Relaxed crystal structures

Ca3WO6 (P21/c), relaxed in HSEsol:
{"group": "P2_1/c", "cell": {"a": 5.486, "b": 5.762, "c": 9.621, "beta": 124.52}, "sites": [["Ca", "2a", 0, 0, 0], ["Ca", "4e", 0.2261, 0.0581, 0.7431], ["W", "2d", 0.5, 0, 0.5], ["O", "4e", 0.1668, 0.1763, 0.4495], ["O", "4e", 0.2594, 0.726, 0.4273], ["O", "4e", 0.3916, 0.0551, 0.2758]]}

Mg3MoO6 (R3), relaxed in HSE06:
{"group": "R3", "cell": {"a": 5.121, "c": 13.794}, "sites": [["Mg", "3a", 0, 0, 0], ["Mg", "3a", 0, 0, 0.2193], ["Mg", "3a", 0, 0, 0.507], ["Mo", "3a", 0, 0, 0.7104], ["O", "9b", 0.0334, 0.3308, 0.7743], ["O", "9b", 0.047, 0.6737, 0.2814]]}

Mg3MoO6 (R-3), relaxed in HSE06:
{"group": "R-3", "cell": {"a": 8.591, "c": 10.118}, "sites": [["Mg", "18f", 0.0427, 0.27, 0.207], ["Mo", "3a", 0, 0, 0], ["Mo", "3b", 0, 0, 0.5], ["O", "18f", 0.0212, 0.1857, 0.8871], ["O", "18f", 0.0253, 0.1966, 0.3976]]}

Sr3MoO6 (P21/c), relaxed in HSE06:
{"group": "P2_1/c", "cell": {"a": 5.8, "b": 6.05, "c": 10.161, "beta": 124.95}, "sites": [["Sr", "2a", 0, 0, 0], ["Sr", "4e", 0.2307, 0.0519, 0.7452], ["Mo", "2d", 0.5, 0, 0.5], ["O", "4e", 0.188, 0.1729, 0.4554], ["O", "4e", 0.2696, 0.7389, 0.4354], ["O", "4e", 0.3858, 0.0464, 0.2841]]}
